Relaxed structures from a DFT study of the gas-phase reaction SiCl3(CH2CH2CH3) + Si(OSiH3)3 → SiCl2(CH2CH2CH3) + SiCl(OSiH3)3; second reactant: a molecular model of an E′ centre, surface modeled: silica

They can include metastable forms and fragments. Learned potentials proposed many of the starting structures.

A free molecule (3 C, 2 Cl, 7 H and 1 Si atoms, doublet), relaxed in ωB97X-D3(BJ):
13
pbc="F F F"
C 1.405 -0.24 0.906
H 1.776 -0.591 1.882
H 2.035 0.606 0.588
H 1.56 -1.059 0.182
C -0.067 0.163 0.982
H -0.672 -0.705 1.291
H -0.201 0.926 1.768
C -0.611 0.714 -0.341
H -0.073 1.629 -0.644
H -1.678 0.987 -0.254
Si -0.51 -0.49 -1.773
Cl -1.426 -2.249 -1.221
Cl -1.537 0.309 -3.366

The products' complex (3 C, 3 Cl, 16 H, 3 O and 5 Si atoms, doublet), relaxed in ωB97X-D3(BJ):
30
pbc="F F F"
C 0.281 -0.021 2.796
H 0.702 0.943 3.128
H 0.812 -0.823 3.33
H 0.505 -0.131 1.723
C -1.223 -0.082 3.06
H -1.616 -1.067 2.755
H -1.412 -0.003 4.144
C -2.005 1.024 2.34
H -1.594 2.02 2.574
H -3.065 1.034 2.652
Si -2.053 0.859 0.474
Cl -3.134 2.433 -0.293
Cl -3.059 -0.881 0.016
Cl -0.77 0.157 -2.829
Si 0.894 2.598 -0.558
H 2.117 3.435 -0.601
H 0.32 2.65 0.811
H -0.101 3.088 -1.538
O 1.344 1.057 -0.917
Si 0.808 -0.295 -1.605
O 0.338 -1.335 -0.472
Si -0.129 -2.908 -0.308
H -1.123 -3.259 -1.349
H 1.064 -3.78 -0.445
H -0.707 -3.063 1.046
O 1.963 -0.966 -2.511
Si 2.571 -0.722 -4.025
H 3.953 -1.255 -4.045
H 1.736 -1.438 -5.019
H 2.582 0.731 -4.334

The reactants' complex (3 C, 3 Cl, 16 H, 3 O and 5 Si atoms, doublet), relaxed in ωB97X-D3(BJ):
30
pbc="F F F"
C 2.153 -3.013 -0.932
H 2.205 -4.058 -1.275
H 1.968 -2.377 -1.814
H 3.14 -2.74 -0.526
C 1.056 -2.825 0.115
H 0.084 -3.125 -0.312
H 1.234 -3.498 0.969
C 0.967 -1.376 0.613
H 0.812 -0.676 -0.224
H 1.905 -1.07 1.108
Si -0.394 -1.086 1.816
Cl -0.128 -2.205 3.498
Cl -2.213 -1.575 1.038
Cl -0.466 0.872 2.39
Si -2.762 3.041 0.666
H -2.513 3.453 2.068
H -3.35 1.68 0.628
H -3.695 4.002 0.027
O -1.332 3.069 -0.154
Si -0.405 2.187 -1.161
O 1.091 2.04 -0.534
Si 2.103 2.653 0.612
H 2.735 1.519 1.331
H 3.157 3.454 -0.06
H 1.36 3.509 1.568
O -1.029 0.684 -1.306
Si -1.762 -0.393 -2.311
H -3.195 -0.517 -1.954
H -1.641 0.075 -3.716
H -1.086 -1.704 -2.168
